Relaxed structures from a DFT study of these cases:
- the reaction Zn* + CH3SH(g) → Zn(SCH3)* + H* (on O) at a top Zn atom (originally bonded to 3 O) on bare wurtzite ZnO(10-10)
- a top Zn atom (originally bonded to 3 O) carrying 1 SCH3 (the surface has 1 H on its O atoms) on bare wurtzite ZnO(10-10)

They can include metastable forms and reference structures, such as a clean host or a free molecule. Learned potentials proposed many of the starting structures, and made any amorphous part.

A slab (CH4O64SZn64), relaxed in r2SCAN+rVV10 with the first 64 atoms held:
134
Lattice="12.232 0 0 -5.4269 10.9622 0 0 0 30" pbc="T T F"
O 2.527 0.332 6
O 8.643 0.332 6
O 4.228 3.072 6
O 10.344 3.072 6
O -0.187 5.813 6
O 5.929 5.813 6
O 1.514 8.554 6
O 7.63 8.554 6
Zn 0.992 1.289 6.344
Zn 7.108 1.289 6.344
Zn 2.693 4.03 6.344
Zn 8.809 4.03 6.344
Zn -1.722 6.77 6.344
Zn 4.394 6.77 6.344
Zn -0.02 9.511 6.344
Zn 6.096 9.511 6.344
Zn 3.892 1.382 6.815
Zn 10.008 1.382 6.815
Zn -0.522 4.123 6.815
Zn 5.593 4.123 6.815
Zn 1.179 6.863 6.815
Zn 7.295 6.863 6.815
Zn -3.236 9.604 6.815
Zn 2.88 9.604 6.815
O 5.562 0.35 6.964
O 11.678 0.35 6.964
O 1.147 3.091 6.964
O 7.263 3.091 6.964
O 2.848 5.832 6.964
O 8.964 5.832 6.964
O -1.566 8.572 6.964
O 4.55 8.572 6.964
O 3.349 1.715 8.765
O 9.465 1.715 8.765
O -1.066 4.455 8.765
O 5.05 4.455 8.765
O 0.635 7.196 8.765
O 6.751 7.196 8.765
O -3.779 9.936 8.765
O 2.336 9.936 8.765
Zn 6.102 0.01 8.878
Zn 12.218 0.01 8.878
Zn 1.687 2.75 8.878
Zn 7.803 2.75 8.878
Zn 3.389 5.491 8.878
Zn 9.505 5.491 8.878
Zn -1.026 8.231 8.878
Zn 5.09 8.231 8.878
Zn 3.021 0.02 9.675
Zn 9.136 0.02 9.675
Zn 4.722 2.76 9.675
Zn 10.838 2.76 9.675
Zn 0.307 5.501 9.675
Zn 6.423 5.501 9.675
Zn 2.008 8.242 9.675
Zn 8.124 8.242 9.675
O 0.285 1.722 9.758
O 6.401 1.722 9.758
O 1.986 4.463 9.758
O 8.102 4.463 9.758
O -2.428 7.203 9.758
O 3.688 7.203 9.758
O -0.727 9.944 9.758
O 5.389 9.944 9.758
O 5.888 5.814 11.538
O 7.595 8.585 11.536
O 2.498 0.32 11.592
O 8.595 0.365 11.552
Zn 0.826 1.38 11.638
O 4.235 3.107 11.595
O 10.316 3.083 11.562
Zn 2.547 4.13 11.64
Zn 8.622 4.105 11.627
O -0.199 5.828 11.562
Zn -1.866 6.876 11.608
Zn 4.232 6.865 11.636
O 1.453 8.569 11.556
Zn -0.217 9.625 11.638
Zn 5.914 9.606 11.639
Zn 6.911 1.408 11.653
Zn 10.003 1.371 12.446
Zn -0.507 4.108 12.425
Zn 7.307 6.849 12.406
Zn 1.21 6.852 12.434
Zn 2.849 9.618 12.425
Zn 3.893 1.388 12.451
O 1.159 3.083 12.546
O 8.992 5.827 12.486
O 4.505 8.584 12.516
Zn -3.294 9.577 12.52
O 5.55 0.338 12.568
O 11.678 0.342 12.554
O 7.26 3.088 12.567
Zn 5.62 4.173 12.553
O 2.863 5.821 12.575
O -1.597 8.565 12.552
O 6.755 7.181 14.201
O -1.074 4.486 14.342
O 2.315 9.946 14.344
O 3.371 1.708 14.382
O 9.447 1.717 14.355
Zn 9.417 5.428 14.355
O 0.609 7.196 14.353
Zn 5.105 8.191 14.418
Zn -1.012 8.295 14.411
Zn 6.074 0.024 14.525
Zn 12.218 0.004 14.494
Zn 1.698 2.741 14.493
Zn 7.768 2.787 14.531
O 5.151 4.521 14.481
Zn 3.447 5.489 14.526
O -3.791 9.847 14.461
Zn -1.238 2.666 14.945
Zn 0.521 5.369 14.914
Zn 2.173 8.142 14.944
Zn 3.887 10.863 14.944
Zn 4.902 2.707 15.004
Zn -2.268 10.873 14.999
O 0.305 1.71 15.292
O 6.419 1.702 15.339
O 2.049 4.435 15.307
O 8.13 4.47 15.308
O -2.453 7.205 15.286
O 3.711 7.21 15.314
O -0.72 9.912 15.35
O 5.419 9.891 15.281
Zn 6.581 5.588 15.422
Zn 7.923 8.211 15.398
H -2.254 7.024 16.212
S 7.144 7.047 17.247
H 4.83 7.793 17.239
C 5.684 7.943 17.896
H 5.914 9.003 17.963
H 5.478 7.54 18.885

A slab (CH4O64SZn64), relaxed in r2SCAN+rVV10 with the first 64 atoms held:
134
Lattice="12.232 0 0 -5.4269 10.9622 0 0 0 30" pbc="T T F"
O 2.527 0.332 6
O 8.643 0.332 6
O 4.228 3.072 6
O 10.344 3.072 6
O -0.187 5.813 6
O 5.929 5.813 6
O 1.514 8.554 6
O 7.63 8.554 6
Zn 0.992 1.289 6.344
Zn 7.108 1.289 6.344
Zn 2.693 4.03 6.344
Zn 8.809 4.03 6.344
Zn -1.722 6.77 6.344
Zn 4.394 6.77 6.344
Zn -0.02 9.511 6.344
Zn 6.096 9.511 6.344
Zn 3.892 1.382 6.815
Zn 10.008 1.382 6.815
Zn -0.522 4.123 6.815
Zn 5.593 4.123 6.815
Zn 1.179 6.863 6.815
Zn 7.295 6.863 6.815
Zn -3.236 9.604 6.815
Zn 2.88 9.604 6.815
O 5.562 0.35 6.964
O 11.678 0.35 6.964
O 1.147 3.091 6.964
O 7.263 3.091 6.964
O 2.848 5.832 6.964
O 8.964 5.832 6.964
O -1.566 8.572 6.964
O 4.55 8.572 6.964
O 3.349 1.715 8.765
O 9.465 1.715 8.765
O -1.066 4.455 8.765
O 5.05 4.455 8.765
O 0.635 7.196 8.765
O 6.751 7.196 8.765
O -3.779 9.936 8.765
O 2.336 9.936 8.765
Zn 6.102 0.01 8.878
Zn 12.218 0.01 8.878
Zn 1.687 2.75 8.878
Zn 7.803 2.75 8.878
Zn 3.389 5.491 8.878
Zn 9.505 5.491 8.878
Zn -1.026 8.231 8.878
Zn 5.09 8.231 8.878
Zn 3.021 0.02 9.675
Zn 9.136 0.02 9.675
Zn 4.722 2.76 9.675
Zn 10.838 2.76 9.675
Zn 0.307 5.501 9.675
Zn 6.423 5.501 9.675
Zn 2.008 8.242 9.675
Zn 8.124 8.242 9.675
O 0.285 1.722 9.758
O 6.401 1.722 9.758
O 1.986 4.463 9.758
O 8.102 4.463 9.758
O -2.428 7.203 9.758
O 3.688 7.203 9.758
O -0.727 9.944 9.758
O 5.389 9.944 9.758
O 2.504 0.363 11.537
O 7.582 8.566 11.535
O 8.588 0.354 11.553
Zn 0.827 1.383 11.638
O 4.199 3.047 11.593
O 10.298 3.113 11.557
Zn 2.533 4.106 11.639
Zn 8.612 4.141 11.636
O -0.21 5.812 11.564
O 5.925 5.84 11.592
Zn -1.887 6.843 11.608
Zn 4.234 6.869 11.637
O 1.489 8.569 11.563
Zn -0.177 9.634 11.626
Zn 5.922 9.622 11.641
Zn 6.908 1.4 11.654
Zn 9.979 1.397 12.429
Zn -0.501 4.092 12.434
Zn 5.588 4.115 12.449
Zn 1.195 6.851 12.425
Zn -3.226 9.596 12.405
Zn 2.887 9.608 12.449
O 11.641 0.375 12.516
Zn 3.858 1.334 12.546
O 2.854 5.815 12.544
O 8.95 5.851 12.547
Zn 7.29 6.924 12.522
O -1.558 8.542 12.49
O 5.556 0.342 12.571
O 1.159 3.074 12.571
O 7.262 3.094 12.57
O 4.552 8.564 12.556
O -3.77 9.937 14.202
O 9.445 1.734 14.346
O 0.606 7.196 14.346
Zn 0.022 0.014 14.43
O 5.072 4.441 14.38
O -1.076 4.477 14.352
Zn 9.449 5.431 14.399
Zn -1.008 8.341 14.353
O 2.323 9.952 14.357
Zn 6.048 0.019 14.534
O 3.34 1.6 14.47
Zn 1.714 2.697 14.526
Zn 7.773 2.763 14.529
Zn 3.403 5.482 14.488
O 6.842 7.249 14.465
Zn 5.106 8.231 14.5
Zn 0.522 5.369 14.907
Zn 2.175 8.141 14.94
Zn 3.892 10.881 14.95
Zn 4.852 2.628 15.001
Zn -1.228 2.652 14.951
Zn 6.585 5.431 15.001
O 0.294 1.697 15.306
O 6.421 1.709 15.345
O 2.04 4.419 15.301
O -2.434 7.206 15.284
O 3.715 7.185 15.288
O -0.728 9.913 15.33
O 5.442 9.94 15.274
O 8.132 4.466 15.355
Zn -4.137 8.428 15.403
Zn -2.421 10.813 15.407
H -2.156 7.078 16.198
S -3.623 9.792 17.22
H -1.374 8.884 17.438
C -2.25 8.945 18.083
H -2.576 7.959 18.414
H -1.997 9.533 18.964

A slab (CH4O64SZn64), relaxed in r2SCAN+rVV10 with the first 64 atoms held:
134
Lattice="12.232 0 0 -5.4269 10.9622 0 0 0 30" pbc="T T F"
O 2.527 0.332 6
O 8.643 0.332 6
O 4.228 3.072 6
O 10.344 3.072 6
O -0.187 5.813 6
O 5.929 5.813 6
O 1.514 8.554 6
O 7.63 8.554 6
Zn 0.992 1.289 6.344
Zn 7.108 1.289 6.344
Zn 2.693 4.03 6.344
Zn 8.809 4.03 6.344
Zn -1.722 6.77 6.344
Zn 4.394 6.77 6.344
Zn -0.02 9.511 6.344
Zn 6.096 9.511 6.344
Zn 3.892 1.382 6.815
Zn 10.008 1.382 6.815
Zn -0.522 4.123 6.815
Zn 5.593 4.123 6.815
Zn 1.179 6.863 6.815
Zn 7.295 6.863 6.815
Zn -3.236 9.604 6.815
Zn 2.88 9.604 6.815
O 5.562 0.35 6.964
O 11.678 0.35 6.964
O 1.147 3.091 6.964
O 7.263 3.091 6.964
O 2.848 5.832 6.964
O 8.964 5.832 6.964
O -1.566 8.572 6.964
O 4.55 8.572 6.964
O 3.349 1.715 8.765
O 9.465 1.715 8.765
O -1.066 4.455 8.765
O 5.05 4.455 8.765
O 0.635 7.196 8.765
O 6.751 7.196 8.765
O -3.779 9.936 8.765
O 2.336 9.936 8.765
Zn 6.102 0.01 8.878
Zn 12.218 0.01 8.878
Zn 1.687 2.75 8.878
Zn 7.803 2.75 8.878
Zn 3.389 5.491 8.878
Zn 9.505 5.491 8.878
Zn -1.026 8.231 8.878
Zn 5.09 8.231 8.878
Zn 3.021 0.02 9.675
Zn 9.136 0.02 9.675
Zn 4.722 2.76 9.675
Zn 10.838 2.76 9.675
Zn 0.307 5.501 9.675
Zn 6.423 5.501 9.675
Zn 2.008 8.242 9.675
Zn 8.124 8.242 9.675
O 0.285 1.722 9.758
O 6.401 1.722 9.758
O 1.986 4.463 9.758
O 8.102 4.463 9.758
O -2.428 7.203 9.758
O 3.688 7.203 9.758
O -0.727 9.944 9.758
O 5.389 9.944 9.758
O 5.888 5.815 11.537
O 7.595 8.587 11.535
O 2.497 0.319 11.592
O 8.595 0.365 11.553
Zn 0.825 1.379 11.638
O 4.235 3.104 11.593
O 10.316 3.083 11.563
Zn 2.547 4.128 11.639
Zn 8.623 4.105 11.626
O -0.2 5.829 11.564
Zn -1.867 6.876 11.608
Zn 4.231 6.866 11.638
O 1.454 8.57 11.557
Zn -0.214 9.628 11.636
Zn 5.913 9.607 11.641
Zn 6.913 1.409 11.654
Zn 3.894 1.385 12.45
Zn 10.004 1.369 12.449
Zn -0.508 4.109 12.425
Zn 1.213 6.852 12.434
Zn 7.303 6.853 12.405
Zn 2.851 9.618 12.429
O 1.157 3.083 12.544
Zn 5.619 4.171 12.546
O 8.989 5.828 12.49
O -1.597 8.567 12.547
O 4.505 8.583 12.516
Zn -3.295 9.576 12.522
O 5.553 0.339 12.57
O 11.68 0.342 12.557
O 7.262 3.09 12.571
O 2.863 5.818 12.571
O 6.757 7.189 14.202
O -1.077 4.484 14.347
O 2.313 9.949 14.346
O 3.372 1.704 14.38
O 9.446 1.722 14.357
Zn 9.413 5.425 14.354
O 0.613 7.198 14.353
Zn 5.1 8.193 14.429
Zn -0.999 8.304 14.398
Zn 6.076 0.028 14.529
Zn 1.699 2.738 14.488
Zn 7.768 2.792 14.534
O 5.151 4.517 14.471
Zn 3.446 5.488 14.526
O -3.785 9.833 14.465
Zn 6.797 10.955 14.5
Zn -1.23 2.659 14.94
Zn 0.524 5.37 14.908
Zn 3.885 10.865 14.949
Zn 4.899 2.706 15.001
Zn 2.18 8.144 14.951
Zn -2.269 10.87 15.001
O 0.311 1.704 15.289
O 6.419 1.708 15.344
O 2.048 4.43 15.302
O 8.128 4.475 15.329
O -2.435 7.206 15.285
O 3.712 7.204 15.305
O 5.415 9.894 15.274
Zn 6.57 5.591 15.408
Zn 7.945 8.188 15.404
O -0.718 9.913 15.354
H -2.196 7.015 16.2
S 6.948 7.121 17.22
H 8.788 5.539 17.43
C 8.31 6.264 18.089
H -3.208 6.995 18.468
H 7.881 5.732 18.936

A slab (CH4O64SZn64), relaxed in r2SCAN+rVV10 with the first 64 atoms held:
134
Lattice="12.232 0 0 -5.4269 10.9622 0 0 0 30" pbc="T T F"
O 2.527 0.332 6
O 8.643 0.332 6
O 4.228 3.072 6
O 10.344 3.072 6
O -0.187 5.813 6
O 5.929 5.813 6
O 1.514 8.554 6
O 7.63 8.554 6
Zn 0.992 1.289 6.344
Zn 7.108 1.289 6.344
Zn 2.693 4.03 6.344
Zn 8.809 4.03 6.344
Zn -1.722 6.77 6.344
Zn 4.394 6.77 6.344
Zn -0.02 9.511 6.344
Zn 6.096 9.511 6.344
Zn 3.892 1.382 6.815
Zn 10.008 1.382 6.815
Zn -0.522 4.123 6.815
Zn 5.593 4.123 6.815
Zn 1.179 6.863 6.815
Zn 7.295 6.863 6.815
Zn -3.236 9.604 6.815
Zn 2.88 9.604 6.815
O 5.562 0.35 6.964
O 11.678 0.35 6.964
O 1.147 3.091 6.964
O 7.263 3.091 6.964
O 2.848 5.832 6.964
O 8.964 5.832 6.964
O -1.566 8.572 6.964
O 4.55 8.572 6.964
O 3.349 1.715 8.765
O 9.465 1.715 8.765
O -1.066 4.455 8.765
O 5.05 4.455 8.765
O 0.635 7.196 8.765
O 6.751 7.196 8.765
O -3.779 9.936 8.765
O 2.336 9.936 8.765
Zn 6.102 0.01 8.878
Zn 12.218 0.01 8.878
Zn 1.687 2.75 8.878
Zn 7.803 2.75 8.878
Zn 3.389 5.491 8.878
Zn 9.505 5.491 8.878
Zn -1.026 8.231 8.878
Zn 5.09 8.231 8.878
Zn 3.021 0.02 9.675
Zn 9.136 0.02 9.675
Zn 4.722 2.76 9.675
Zn 10.838 2.76 9.675
Zn 0.307 5.501 9.675
Zn 6.423 5.501 9.675
Zn 2.008 8.242 9.675
Zn 8.124 8.242 9.675
O 0.285 1.722 9.758
O 6.401 1.722 9.758
O 1.986 4.463 9.758
O 8.102 4.463 9.758
O -2.428 7.203 9.758
O 3.688 7.203 9.758
O -0.727 9.944 9.758
O 5.389 9.944 9.758
O 7.591 8.576 11.545
O 2.496 0.324 11.572
O 8.602 0.355 11.558
Zn 0.826 1.379 11.638
Zn 6.923 1.397 11.648
O 4.205 3.088 11.569
O 10.307 3.093 11.558
Zn 2.527 4.129 11.639
Zn 8.623 4.125 11.632
O -0.211 5.827 11.562
O 5.913 5.835 11.564
Zn -1.884 6.869 11.62
Zn 4.233 6.866 11.635
O 1.47 8.573 11.557
Zn -0.203 9.624 11.635
Zn 5.917 9.615 11.641
Zn 3.887 1.372 12.447
Zn 10.008 1.378 12.44
Zn -0.512 4.107 12.43
Zn 1.197 6.857 12.433
Zn 2.872 9.605 12.437
O 11.673 0.35 12.548
O 1.151 3.081 12.546
Zn 5.601 4.135 12.462
O 8.969 5.834 12.526
Zn 7.303 6.889 12.476
O -1.576 8.559 12.545
O 4.532 8.57 12.536
Zn -3.267 9.575 12.492
O 5.555 0.343 12.564
O 7.259 3.089 12.561
O 2.855 5.825 12.553
O 9.456 1.729 14.349
O -1.075 4.466 14.345
O 6.788 7.216 14.343
O 2.32 9.937 14.35
O 3.356 1.705 14.365
O 5.074 4.464 14.379
Zn 9.447 5.438 14.403
O 0.633 7.204 14.351
Zn -0.995 8.3 14.423
O -3.781 9.884 14.381
Zn 6.082 0.017 14.52
Zn 12.225 0.006 14.496
Zn 1.692 2.747 14.495
Zn 7.785 2.766 14.514
Zn 3.4 5.488 14.502
Zn 5.098 8.22 14.465
Zn 0.49 5.389 14.939
Zn -1.22 2.652 14.963
Zn 4.894 2.661 14.984
Zn 2.197 8.134 14.968
Zn -2.275 10.87 15.003
Zn 3.871 10.883 14.956
Zn 6.579 5.459 15.062
O -2.394 7.182 15.25
O 0.319 1.704 15.302
O 6.431 1.703 15.333
O 2.022 4.443 15.305
O 8.127 4.457 15.33
O 3.732 7.182 15.316
O -0.716 9.929 15.344
O 5.406 9.922 15.27
Zn 7.984 8.321 15.469
H -2.373 7.11 16.219
H 5.664 7.015 17.114
H 6.955 5.758 17.321
C 6.554 6.718 17.676
S 7.844 8.016 17.652
H 6.251 6.562 18.711
